Relaxed structures: Fm-3m PbF2(110) on Pbam Ca2SnO4(010)

3 cells of PbF2(110) on 4 of Ca2SnO4(010), with [001] along [100]; the film is strained by +4.5% and −2.5% in the plane and −1.0% along its normal. The learned potential PET-MAD placed the film on the substrate, for up to three pairs of terminations. DFT then relaxed up to 6 Å on each side of the interface, with the rest of the substrate held and the rest of the film rigid, and the same atoms of each slab alone.

The interface (32 Ca, 54 F, 64 O, 27 Pb and 16 Sn atoms), relaxed in r2SCAN+rVV10:
193
Lattice="0 5.7479 0 -13.0717 0 0 0 0 50.4" pbc="T T F"
O -11.44 3.879 7.048
O -8.172 3.879 7.048
O -4.905 3.879 7.048
O -1.637 3.879 7.048
Ca -9.806 5.237 7.285
Ca -6.538 5.237 7.285
Ca -3.27 5.237 7.285
Ca -0.002 5.237 7.285
O -9.804 1.515 8.354
O -6.536 1.515 8.354
O -3.268 1.515 8.354
O 0 1.515 8.354
Sn -11.438 2.851 8.784
Sn -8.17 2.851 8.784
Sn -4.902 2.851 8.784
Sn -1.634 2.851 8.784
O -9.804 4.139 9.364
O -6.537 4.139 9.364
O -3.269 4.139 9.364
O -0.001 4.139 9.364
Ca -9.803 0.41 10.605
Ca -6.535 0.41 10.605
Ca -3.267 0.41 10.605
Ca 0.001 0.41 10.605
O -11.438 2.075 10.666
O -8.17 2.075 10.666
O -4.902 2.075 10.666
O -1.634 2.075 10.666
O -11.439 4.96 11.783
O -8.171 4.96 11.783
O -4.903 4.96 11.783
O -1.635 4.96 11.783
Ca -9.804 3.277 11.879
Ca -6.536 3.277 11.879
Ca -3.268 3.277 11.879
Ca 0 3.277 11.879
O -9.804 1.305 13.162
O -6.536 1.305 13.162
O -3.268 1.305 13.162
O 0 1.305 13.162
Sn -11.438 0 13.638
Sn -8.17 0 13.638
Sn -4.902 0 13.638
Sn -1.634 0 13.638
O -9.804 4.443 14.113
O -6.536 4.443 14.113
O -3.268 4.443 14.113
O 0 4.443 14.113
Ca -9.804 2.471 15.396
Ca -6.536 2.471 15.396
Ca -3.268 2.471 15.396
Ca 0 2.471 15.396
O -11.438 0.786 15.508
O -8.17 0.786 15.508
O -4.902 0.786 15.508
O -1.634 0.786 15.508
O -11.438 3.66 16.607
O -8.17 3.66 16.607
O -4.902 3.66 16.607
O -1.634 3.66 16.607
Ca -9.804 5.345 16.719
Ca -6.536 5.345 16.719
Ca -3.268 5.345 16.719
Ca 0 5.345 16.719
O -9.804 1.569 18.003
O -6.536 1.569 18.003
O -3.268 1.569 18.003
O 0 1.569 18.003
Sn -11.438 2.874 18.478
Sn -8.17 2.874 18.478
Sn -4.902 2.874 18.478
Sn -1.634 2.874 18.478
O -9.804 4.179 18.953
O -6.536 4.179 18.953
O -3.268 4.179 18.953
O 0 4.179 18.953
Ca -13.062 0.404 20.238
Ca -9.799 0.408 20.249
Ca -6.532 0.404 20.234
Ca -3.261 0.404 20.233
O -11.434 2.091 20.345
O -8.165 2.09 20.345
O -4.899 2.088 20.345
O -1.627 2.088 20.345
O -4.897 4.972 21.432
O -1.622 4.97 21.433
Ca -13.066 3.281 21.535
Ca -9.797 3.286 21.522
Ca -6.528 3.282 21.532
Ca -3.261 3.277 21.537
O -11.428 4.967 21.461
O -8.163 4.968 21.451
O -9.792 1.298 22.829
O -3.254 1.283 22.843
O -13.049 1.293 22.853
O -6.532 1.294 22.852
Sn -11.434 5.73 23.345
Sn -8.146 5.732 23.332
Sn -4.88 5.717 23.318
Sn -1.632 5.719 23.318
O -6.514 4.403 23.735
O -3.256 4.388 23.715
O 0 4.405 23.744
O -9.786 4.424 23.765
Ca -9.79 2.486 24.931
Ca -13.004 2.468 24.978
Ca -6.56 2.47 24.982
Ca -3.245 2.468 25.029
O -4.893 0.871 25.133
O -1.6 0.868 25.137
O -11.363 0.817 25.2
O -8.206 0.825 25.185
F -4.907 3.301 26.327
F -1.576 3.319 26.314
F -11.396 3.395 26.272
F -8.173 3.385 26.279
Pb -9.711 5.465 26.655
Pb -0.865 5.51 26.95
Pb -5.485 5.525 27.013
F -3.168 5.455 27.567
F -8.162 0.657 28.396
F -11.016 0.733 28.517
F -0.931 1.452 28.732
F -5.292 1.456 28.769
Pb -7.417 2.844 28.938
Pb -3.127 3.014 28.922
Pb -11.901 2.869 28.958
F -5.239 4.129 29.285
F -1.023 4.151 29.255
F -9.649 3.551 29.602
Pb -9.658 5.741 30.779
Pb -0.943 0.137 30.948
F -11.925 1.681 30.929
F -7.41 1.672 30.905
F -3.107 1.655 30.867
F -3.122 4.47 30.912
Pb -5.305 0.126 30.956
F -11.84 4.575 30.973
F -7.462 4.563 30.974
F -9.661 1.641 32.994
F -5.304 1.641 32.994
F -0.947 1.641 32.994
Pb -11.839 3.05 32.994
Pb -7.482 3.05 32.994
Pb -3.125 3.05 32.994
F -9.66 4.459 32.994
F -5.302 4.459 32.994
F -0.945 4.459 32.994
Pb -9.66 0.176 35.057
Pb -5.303 0.176 35.057
Pb -0.946 0.176 35.057
F -11.838 1.585 35.057
F -7.481 1.585 35.057
F -3.124 1.585 35.057
F -11.84 4.514 35.057
F -7.483 4.514 35.057
F -3.126 4.514 35.057
F -9.661 1.641 37.12
F -5.304 1.641 37.12
F -0.947 1.641 37.12
Pb -11.839 3.05 37.12
Pb -7.482 3.05 37.12
Pb -3.125 3.05 37.12
F -9.66 4.459 37.12
F -5.302 4.459 37.12
F -0.945 4.459 37.12
Pb -9.675 0.177 39.147
Pb -5.318 0.177 39.147
Pb -0.96 0.177 39.147
F -11.832 1.563 39.15
F -7.474 1.563 39.15
F -3.117 1.563 39.15
F -11.827 4.533 39.15
F -7.469 4.533 39.15
F -3.112 4.533 39.15
F -9.679 1.576 41.364
F -5.322 1.576 41.364
F -0.965 1.576 41.364
Pb -11.861 3.046 41.361
Pb -7.504 3.046 41.361
Pb -3.147 3.046 41.361
F -9.674 4.526 41.37
F -5.317 4.526 41.37
F -0.96 4.526 41.37
Pb -9.819 0.172 43.241
Pb -5.461 0.172 43.241
Pb -1.104 0.172 43.241
F -11.789 1.513 43.165
F -7.432 1.513 43.165
F -3.074 1.513 43.165
F -11.777 4.565 43.178
F -7.42 4.565 43.178
F -3.062 4.565 43.178

The strained slab of Fm-3m PbF2(110) alone (54 F and 27 Pb atoms), relaxed in r2SCAN+rVV10:
81
Lattice="0 5.7479 0 -13.0717 0 0 0 0 30.24" pbc="T T F"
Pb -9.802 0.084 6.962
Pb -5.443 0.083 6.958
Pb -1.083 0.084 6.974
F -11.766 1.416 7.039
F -7.41 1.425 7.04
F -3.053 1.427 7.046
F -11.761 4.479 7.032
F -7.408 4.482 7.035
F -3.048 4.478 7.029
F -9.664 1.489 8.818
F -5.309 1.48 8.817
F -0.954 1.499 8.817
Pb -11.843 2.954 8.829
Pb -7.483 2.96 8.836
Pb -3.134 2.958 8.839
F -9.661 4.43 8.811
F -5.311 4.444 8.82
F -0.954 4.42 8.821
Pb -9.655 0.086 11.04
Pb -0.946 0.088 11.039
F -11.813 1.468 11.042
F -7.46 1.478 11.044
F -3.099 1.477 11.047
F -7.454 4.445 11.05
F -3.093 4.443 11.04
F -11.81 4.451 11.045
Pb -5.296 0.088 11.051
F -9.646 1.551 13.058
F -5.289 1.551 13.058
F -0.931 1.551 13.058
Pb -11.823 2.96 13.057
Pb -7.466 2.96 13.057
Pb -3.109 2.96 13.057
F -9.644 4.369 13.057
F -5.287 4.369 13.057
F -0.929 4.369 13.057
Pb -9.645 0.086 15.121
Pb -5.288 0.086 15.121
Pb -0.93 0.086 15.121
F -11.823 1.495 15.121
F -7.465 1.495 15.121
F -3.108 1.495 15.121
F -11.824 4.425 15.121
F -7.467 4.425 15.121
F -3.11 4.425 15.121
F -9.646 1.551 17.184
F -5.289 1.551 17.184
F -0.931 1.551 17.184
Pb -11.823 2.96 17.184
Pb -7.466 2.96 17.184
Pb -3.109 2.96 17.184
F -9.644 4.369 17.184
F -5.287 4.369 17.184
F -0.929 4.369 17.184
Pb -9.659 0.087 19.211
Pb -5.302 0.087 19.211
Pb -0.945 0.087 19.211
F -11.816 1.474 19.214
F -7.459 1.474 19.214
F -3.102 1.474 19.214
F -11.811 4.443 19.214
F -7.454 4.443 19.214
F -3.096 4.443 19.214
F -9.663 1.486 21.428
F -5.306 1.486 21.428
F -0.949 1.486 21.428
Pb -11.846 2.957 21.425
Pb -7.488 2.957 21.425
Pb -3.131 2.957 21.425
F -9.659 4.436 21.434
F -5.301 4.436 21.434
F -0.944 4.436 21.434
F -11.773 1.423 23.229
F -7.416 1.423 23.229
F -3.059 1.423 23.229
F -11.761 4.475 23.242
F -7.404 4.475 23.242
F -3.047 4.475 23.242
Pb -9.803 0.082 23.305
Pb -5.446 0.082 23.305
Pb -1.089 0.082 23.305

The interface (32 Ca, 54 F, 64 O, 27 Pb and 16 Sn atoms), relaxed in r2SCAN+rVV10:
193
Lattice="0 5.7479 0 -13.0717 0 0 0 0 50.4" pbc="T T F"
O -9.804 1.084 6.799
O -6.536 1.084 6.799
O -3.268 1.084 6.799
O 0 1.084 6.799
Sn -11.439 5.712 7.41
Sn -8.171 5.712 7.41
Sn -4.903 5.712 7.41
Sn -1.635 5.712 7.41
O -9.804 4.421 7.778
O -6.536 4.421 7.778
O -3.268 4.421 7.778
O 0 4.421 7.778
Ca -9.804 2.467 8.98
Ca -6.536 2.467 8.98
Ca -3.268 2.467 8.98
Ca 0 2.467 8.98
O -11.439 0.795 9.235
O -8.171 0.795 9.235
O -4.904 0.795 9.235
O -1.635 0.795 9.235
O -11.44 3.655 10.246
O -8.172 3.655 10.246
O -4.904 3.655 10.246
O -1.636 3.655 10.246
Ca -9.805 5.342 10.432
Ca -6.537 5.342 10.432
Ca -3.269 5.342 10.432
Ca -0.001 5.342 10.432
O -9.804 1.569 11.678
O -6.536 1.569 11.678
O -3.268 1.569 11.678
O 0 1.569 11.678
Sn -11.438 2.874 12.12
Sn -8.17 2.874 12.12
Sn -4.902 2.874 12.12
Sn -1.634 2.874 12.12
O -9.804 4.179 12.595
O -6.536 4.179 12.595
O -3.268 4.179 12.595
O 0 4.179 12.595
Ca -9.804 0.403 13.879
Ca -6.536 0.403 13.879
Ca -3.268 0.403 13.879
Ca 0 0.403 13.879
O -11.438 2.088 13.99
O -8.17 2.088 13.99
O -4.902 2.088 13.99
O -1.634 2.088 13.99
O -11.438 4.962 15.09
O -8.17 4.962 15.09
O -4.902 4.962 15.09
O -1.634 4.962 15.09
Ca -9.804 3.277 15.201
Ca -6.536 3.277 15.201
Ca -3.268 3.277 15.201
Ca 0 3.277 15.201
O -9.804 1.305 16.485
O -6.536 1.305 16.485
O -3.268 1.305 16.485
O 0 1.305 16.485
Sn -11.438 0 16.96
Sn -8.17 0 16.96
Sn -4.902 0 16.96
Sn -1.634 0 16.96
O -9.804 4.443 17.436
O -6.536 4.443 17.436
O -3.268 4.443 17.436
O 0 4.443 17.436
Ca -9.804 2.471 18.719
Ca -6.536 2.471 18.719
Ca -3.268 2.471 18.719
Ca 0 2.471 18.719
O -11.438 0.786 18.831
O -8.17 0.786 18.831
O -4.902 0.786 18.831
O -1.634 0.786 18.831
O -11.465 3.66 19.918
O -8.165 3.664 19.868
O -4.882 3.663 19.922
O -1.635 3.664 19.971
Ca -9.811 5.334 19.986
Ca -6.529 5.342 20.006
Ca -3.261 5.358 20.071
Ca -0.008 5.357 20.077
O -9.807 1.579 21.252
O -6.531 1.585 21.273
O -3.255 1.587 21.369
O -0.014 1.583 21.381
Sn -8.171 2.875 21.721
Sn -11.447 2.882 21.788
Sn -4.888 2.889 21.79
Sn -1.638 2.905 21.859
O -9.793 4.173 22.176
O -6.545 4.189 22.204
O -13.065 4.202 22.318
O -3.279 4.217 22.313
Ca -9.764 0.383 23.388
Ca -6.586 0.425 23.459
O -8.181 2.105 23.596
Ca -13.053 0.471 23.669
Ca -3.286 0.464 23.652
O -11.373 2.119 23.662
O -4.94 2.138 23.665
O -1.648 2.158 23.755
Ca -9.721 3.406 24.72
Ca -6.614 3.449 24.66
O -11.331 5.033 24.695
O -8.197 5.063 24.683
O -5.012 5.083 24.785
Ca -13 3.42 24.864
Ca -3.342 3.424 24.916
O -1.637 5.029 24.912
F -12.831 1.472 26.024
F -3.557 1.479 26.135
F -6.5 2.269 26.493
Pb -10.759 0.009 26.707
Pb -5.416 0.153 26.82
F -10.065 3.535 26.921
Pb -1.569 0.12 26.989
F -12.744 4.375 26.985
F -3.462 4.28 27.085
F -11.207 5.191 29.07
Pb -7.714 2.859 29.213
Pb -3.488 2.919 29.249
Pb -12.27 3.061 29.173
F -5.743 4.275 29.184
F -1.456 4.355 29.195
F -5.767 1.541 29.328
F -1.371 1.701 29.515
F -10.092 2.252 29.961
F -7.794 1.447 31.136
F -7.854 4.247 31.055
F -3.571 4.256 31.137
Pb -1.387 0.043 31.245
Pb -10.217 0.179 31.187
F -12.39 4.179 31.203
Pb -5.745 5.746 31.209
F -3.609 1.415 31.258
F -12.293 1.276 31.373
F -10.147 1.48 33.315
F -5.79 1.48 33.315
F -1.433 1.48 33.315
Pb -12.325 2.889 33.315
Pb -7.968 2.889 33.315
Pb -3.61 2.889 33.315
F -10.145 4.299 33.315
F -5.788 4.299 33.315
F -1.431 4.299 33.315
Pb -10.146 0.015 35.378
Pb -5.789 0.015 35.378
Pb -1.432 0.015 35.378
F -12.324 1.425 35.378
F -7.967 1.425 35.378
F -3.61 1.425 35.378
F -12.326 4.354 35.378
F -7.968 4.354 35.378
F -3.611 4.354 35.378
F -10.147 1.48 37.442
F -5.79 1.48 37.442
F -1.433 1.48 37.442
Pb -12.325 2.889 37.441
Pb -7.968 2.889 37.441
Pb -3.61 2.889 37.441
F -10.145 4.299 37.441
F -5.788 4.299 37.441
F -1.431 4.299 37.441
Pb -10.161 0.017 39.469
Pb -5.803 0.017 39.469
Pb -1.446 0.017 39.469
F -12.317 1.403 39.471
F -7.96 1.403 39.471
F -3.603 1.403 39.471
F -12.312 4.373 39.472
F -7.955 4.373 39.472
F -3.598 4.373 39.472
F -10.165 1.416 41.685
F -5.808 1.416 41.685
F -1.45 1.416 41.685
Pb -12.347 2.886 41.682
Pb -7.99 2.886 41.682
Pb -3.633 2.886 41.682
F -10.16 4.366 41.692
F -5.803 4.366 41.692
F -1.446 4.366 41.692
F -12.274 1.353 43.487
F -7.917 1.353 43.487
F -3.56 1.353 43.487
F -12.263 4.405 43.499
F -7.905 4.405 43.499
F -3.548 4.405 43.499
Pb -10.304 0.012 43.562
Pb -5.947 0.012 43.562
Pb -1.59 0.012 43.562

The interface (32 Ca, 54 F, 64 O, 27 Pb and 16 Sn atoms), relaxed in r2SCAN+rVV10:
193
Lattice="0 5.7479 0 -13.0717 0 0 0 0 50.4" pbc="T T F"
O -11.438 0.706 7.179
O -8.17 0.706 7.179
O -4.902 0.706 7.179
O -1.634 0.706 7.179
Ca -9.803 2.175 7.182
Ca -6.535 2.175 7.182
Ca -3.267 2.175 7.182
Ca 0.001 2.175 7.182
O -11.438 3.589 8.159
O -8.17 3.589 8.159
O -4.902 3.589 8.159
O -1.634 3.589 8.159
Ca -9.803 5.294 8.307
Ca -6.535 5.294 8.307
Ca -3.267 5.294 8.307
Ca 0.001 5.294 8.307
O -9.804 1.556 9.628
O -6.537 1.556 9.628
O -3.269 1.556 9.628
O -0.001 1.556 9.628
Sn -11.438 2.86 10.064
Sn -8.17 2.86 10.064
Sn -4.902 2.86 10.064
Sn -1.634 2.86 10.064
O -9.804 4.165 10.538
O -6.536 4.165 10.538
O -3.268 4.165 10.538
O 0 4.165 10.538
Ca -9.804 0.403 11.82
Ca -6.536 0.403 11.82
Ca -3.268 0.403 11.82
Ca 0 0.403 11.82
O -11.438 2.088 11.932
O -8.17 2.088 11.932
O -4.902 2.088 11.932
O -1.634 2.088 11.932
O -11.438 4.962 13.031
O -8.17 4.962 13.031
O -4.902 4.962 13.031
O -1.634 4.962 13.031
Ca -9.804 3.277 13.143
Ca -6.536 3.277 13.143
Ca -3.268 3.277 13.143
Ca 0 3.277 13.143
O -9.804 1.305 14.427
O -6.536 1.305 14.427
O -3.268 1.305 14.427
O 0 1.305 14.427
Sn -11.438 0 14.902
Sn -8.17 0 14.902
Sn -4.902 0 14.902
Sn -1.634 0 14.902
O -9.804 4.443 15.377
O -6.536 4.443 15.377
O -3.268 4.443 15.377
O 0 4.443 15.377
Ca -9.804 2.471 16.661
Ca -6.536 2.471 16.661
Ca -3.268 2.471 16.661
Ca 0 2.471 16.661
O -11.438 0.786 16.772
O -8.17 0.786 16.772
O -4.902 0.786 16.772
O -1.634 0.786 16.772
O -11.438 3.66 17.872
O -8.17 3.66 17.872
O -4.902 3.66 17.872
O -1.634 3.66 17.872
Ca -9.804 5.345 17.983
Ca -6.536 5.345 17.983
Ca -3.268 5.345 17.983
Ca 0 5.345 17.983
O -9.804 1.569 19.267
O -6.536 1.569 19.267
O -3.268 1.569 19.267
O 0 1.569 19.267
Sn -11.438 2.874 19.742
Sn -8.17 2.874 19.742
Sn -4.902 2.874 19.742
Sn -1.634 2.874 19.742
O -9.795 4.174 20.187
O -6.537 4.184 20.21
O -3.267 4.184 20.211
O -0.008 4.174 20.187
Ca -9.787 0.401 21.422
Ca -0.017 0.401 21.421
Ca -6.533 0.408 21.501
Ca -3.271 0.408 21.501
O -11.438 2.08 21.606
O -8.169 2.097 21.616
O -4.902 2.102 21.623
O -1.635 2.096 21.616
O -11.438 4.945 22.543
O -8.193 4.957 22.693
O -4.902 4.978 22.721
O -1.611 4.957 22.694
Ca -13.07 3.271 22.838
Ca -9.806 3.271 22.838
Ca -6.535 3.285 22.872
Ca -3.269 3.285 22.873
O -13.037 1.308 24.064
O -9.837 1.308 24.065
O -6.576 1.301 24.095
O -3.227 1.301 24.096
Sn -11.437 0.04 24.344
Sn -8.206 0.041 24.541
Sn -1.598 0.042 24.542
Sn -4.902 0.078 24.569
O -12.956 4.574 25.02
O -9.918 4.575 25.02
O -6.554 4.561 25.042
O -3.25 4.563 25.042
F -4.902 0.956 26.421
F -8.29 0.669 26.473
F -1.519 0.674 26.474
Pb -11.44 3.093 26.802
Pb -7.027 2.939 26.853
Pb -2.791 2.94 26.854
F -9.249 3.442 27.711
F -0.561 3.442 27.711
F -4.912 3.551 27.693
F -11.443 4.583 28.556
F -11.447 1.622 28.699
Pb -9.193 5.739 28.789
Pb -0.62 5.737 28.791
Pb -4.908 0.024 28.866
F -7.041 1.496 28.924
F -2.771 1.496 28.927
F -7.093 4.506 28.851
F -2.719 4.505 28.857
Pb -11.441 2.905 30.81
F -9.296 4.414 30.793
F -4.903 4.38 30.849
F -0.511 4.412 30.796
F -9.299 1.543 30.878
F -0.506 1.543 30.88
F -4.903 1.561 30.922
Pb -7.091 2.932 30.865
Pb -2.723 2.932 30.87
Pb -9.265 0.077 32.927
Pb -4.907 0.077 32.927
Pb -0.55 0.077 32.927
F -11.442 1.486 32.926
F -7.085 1.486 32.926
F -2.728 1.486 32.926
F -11.444 4.416 32.927
F -7.087 4.416 32.927
F -2.73 4.416 32.927
F -9.266 1.542 34.99
F -4.908 1.542 34.99
F -0.551 1.542 34.99
Pb -11.443 2.951 34.99
Pb -7.086 2.951 34.99
Pb -2.729 2.951 34.99
F -9.264 4.36 34.99
F -4.907 4.36 34.99
F -0.549 4.36 34.99
Pb -9.265 0.077 37.053
Pb -4.907 0.077 37.053
Pb -0.55 0.077 37.053
F -11.442 1.486 37.053
F -7.085 1.486 37.053
F -2.728 1.486 37.053
F -11.444 4.416 37.053
F -7.087 4.416 37.053
F -2.73 4.416 37.053
F -9.252 1.56 39.083
F -4.895 1.56 39.083
F -0.538 1.56 39.083
Pb -11.458 2.952 39.08
Pb -7.1 2.952 39.08
Pb -2.743 2.952 39.08
F -9.257 4.339 39.083
F -4.9 4.339 39.083
F -0.543 4.339 39.083
Pb -9.287 0.074 41.294
Pb -4.93 0.074 41.294
Pb -0.572 0.074 41.294
F -11.457 1.554 41.303
F -7.1 1.554 41.303
F -2.743 1.554 41.303
F -11.462 4.351 41.297
F -7.105 4.351 41.297
F -2.747 4.351 41.297
F -9.202 1.593 43.111
F -4.845 1.593 43.111
F -0.488 1.593 43.111
F -9.214 4.289 43.098
F -4.857 4.289 43.098
F -0.5 4.289 43.098
Pb -11.601 2.947 43.174
Pb -7.244 2.947 43.174
Pb -2.887 2.947 43.174
